Relaxed structures from a DFT study of one Sb atom on free-standing monolayer 1T-PtS2 with one S vacancy in the upper face

They can include metastable forms and reference structures, such as a clean host or a free molecule. Learned potentials proposed many of the starting structures, and made any amorphous part.

A slab (Pt16S31Sb, net moment 1 μB), relaxed in r2SCAN+rVV10:
48
Lattice="14.0943 0 0 -7.0471 12.206 0 0 0 16" pbc="T T F"
S 7.036 2.045 6.514
S 3.578 2.085 6.504
S 10.492 2.08 6.474
S -1.752 5.072 6.549
S 5.264 5.098 6.545
S 8.794 5.089 6.514
S -3.518 8.13 6.526
S 0.012 8.131 6.539
S 7.03 8.065 6.504
S -1.752 11.188 6.527
S 1.753 5.073 6.567
S 3.531 8.152 6.567
S -5.282 11.186 6.584
S 1.779 11.187 6.55
S -0.016 1.98 6.656
S 5.325 11.23 6.657
Pt 1.786 0.987 7.838
Pt 5.289 1.024 7.769
Pt 8.789 1.027 7.776
Pt -0.008 4.059 7.828
Pt 3.521 4.064 7.805
Pt 7.037 4.074 7.769
Pt 10.552 4.081 7.776
Pt -1.756 7.115 7.784
Pt 1.763 7.119 7.802
Pt 5.287 7.125 7.805
Pt 8.805 7.113 7.768
Pt -3.502 10.159 7.785
Pt 0.008 10.17 7.784
Pt 3.528 10.184 7.829
Pt 7.086 10.165 7.84
Pt 12.284 1.046 7.905
S 5.292 3.047 9.034
S 8.791 3.062 9.013
S -3.528 6.115 9.031
S -0.003 6.108 9.046
S 7.054 6.099 9.034
S -5.245 9.127 9.047
S -1.747 9.146 9.03
S 1.756 9.154 9.046
S -3.481 12.184 9.047
S -0.013 12.204 9.032
S 10.499 0.017 9.075
S 1.765 3.043 9.077
S 12.282 3.106 9.074
S 3.521 6.104 9.062
S 5.294 9.155 9.078
Sb 14.049 0.025 9.526

A slab (Pt16S31Sb, net moment 1 μB), relaxed in r2SCAN+rVV10:
48
Lattice="14.0943 0 0 -7.0471 12.206 0 0 0 16" pbc="T T F"
Sb 7.043 9.664 6.03
S 7.045 7.424 6.926
S -3.521 8.14 7.326
S 3.517 8.14 7.325
S -5.241 11.335 7.342
S 5.236 11.335 7.341
S 7.045 2.005 7.444
S 3.567 2.089 7.443
S 10.522 2.09 7.443
S 5.243 4.972 7.404
S 8.847 4.971 7.404
S -1.769 5.092 7.442
S 1.765 5.091 7.442
S -0.002 8.152 7.393
S -1.761 11.215 7.411
S 1.757 11.215 7.411
S -0.002 2.095 7.46
Pt 5.294 7.078 8.529
Pt 8.797 7.078 8.529
Pt -1.77 7.149 8.64
Pt 1.766 7.149 8.64
Pt -3.549 10.182 8.588
Pt -0.002 10.189 8.65
Pt 3.544 10.182 8.588
Pt 7.045 10.39 8.571
Pt 5.255 1.011 8.7
Pt 8.835 1.011 8.7
Pt 1.703 1.074 8.654
Pt 12.387 1.074 8.653
Pt 7.045 4.029 8.669
Pt -0.002 4.113 8.701
Pt 3.507 4.07 8.722
Pt 10.583 4.07 8.722
S 5.393 9.187 9.708
S 8.697 9.187 9.708
S 7.045 6.105 9.822
S -3.556 6.176 9.893
S -0.002 6.168 9.923
S 3.552 6.176 9.893
S -1.806 9.187 9.864
S 1.801 9.188 9.864
S -3.6 12.191 9.899
S -0.002 12.198 9.927
S 3.595 12.191 9.899
S 5.281 3.046 9.955
S 8.809 3.046 9.954
S -1.726 3.064 9.969
S 1.722 3.064 9.97

A slab (Pt16S31Sb, net moment 1 μB), relaxed in r2SCAN+rVV10:
48
Lattice="14.0943 0 0 -7.0471 12.206 0 0 0 16" pbc="T T F"
Sb -6.237 11.737 5.643
S -0.005 2.029 7.765
S 3.522 2.061 7.847
S 10.542 2.051 7.83
S -1.78 5.091 7.826
S 1.746 5.098 7.838
S -3.55 8.149 7.821
S -0.014 8.145 7.82
S 3.505 8.145 7.838
S 7.023 8.125 7.847
S -1.785 11.206 7.821
S 1.748 11.203 7.826
S 5.287 11.196 7.765
S -5.399 11.254 7.847
S 7.031 2.052 7.854
S 5.273 5.093 7.86
S 8.786 5.092 7.854
Pt 1.703 1.037 9.031
Pt 12.367 0.997 8.977
Pt 7 10.213 9.031
Pt 5.251 1.026 9.091
Pt 8.816 1.025 9.087
Pt -0.019 4.083 9.072
Pt 3.495 4.07 9.101
Pt 7.032 4.078 9.113
Pt 10.568 4.059 9.087
Pt -1.78 7.127 9.062
Pt 1.742 7.132 9.079
Pt 5.27 7.144 9.101
Pt 8.784 7.145 9.091
Pt -3.54 10.181 9.053
Pt -0.015 10.185 9.062
Pt 3.502 10.181 9.072
S 3.448 0.009 10.314
S 7.033 0.01 10.316
S 10.63 0.011 10.292
S 1.708 3.026 10.316
S 12.353 2.995 10.292
S 8.804 3.054 10.349
S 3.503 6.115 10.332
S 10.555 6.11 10.316
S -0.027 6.156 10.343
S -1.743 9.144 10.326
S 1.702 9.152 10.342
S 5.28 9.214 10.316
S 8.763 9.215 10.314
S 5.263 3.057 10.357
S 7.031 6.12 10.357

A slab (Pt16S31Sb, net moment 1 μB), relaxed in r2SCAN+rVV10:
48
Lattice="14.0943 0 0 -7.0471 12.206 0 0 0 16" pbc="T T F"
S 3.717 2.083 6.495
S 7.102 7.945 6.496
S 0.006 2.106 6.588
S 1.774 5.044 6.555
S 5.364 5.041 6.591
S -3.51 8.126 6.638
S -0.005 8.14 6.601
S 3.566 8.148 6.556
S -5.275 11.181 6.568
S -1.746 11.183 6.638
S 5.227 11.151 6.592
S 7.139 2.009 6.709
S 8.878 5.018 6.709
S -1.788 5.074 6.722
S 1.758 11.217 6.72
S 10.677 1.971 7.065
Pt 1.834 1.081 7.779
Pt 3.578 4.067 7.805
Pt 1.788 7.106 7.797
Pt 5.315 7.074 7.805
Pt 7.027 10.076 7.781
Pt 5.307 1.009 7.88
Pt 7.082 4.049 7.924
Pt 0.033 4.099 7.908
Pt -1.75 7.137 7.9
Pt 8.827 7.105 7.882
Pt 3.514 10.13 7.908
Pt -3.53 10.175 7.863
Pt -0.009 10.153 7.899
Pt 8.783 0.967 8.076
Pt 10.603 4.113 8.079
Sb 13.556 0.313 8.355
S 3.493 0.022 9.077
S 1.837 3.057 9.066
S 5.285 3.051 9.119
S 0.066 6.139 9.105
S 3.534 6.098 9.061
S 7.048 6.103 9.12
S 1.764 9.081 9.104
S 5.317 9.087 9.067
S -1.779 9.164 9.133
S 8.775 9.169 9.078
S -3.513 6.2 9.209
S -0.079 12.148 9.209
S 8.789 3.062 9.319
Pt 11.635 1.42 9.414
S -1.635 3.521 9.505
S 3.179 11.864 9.503
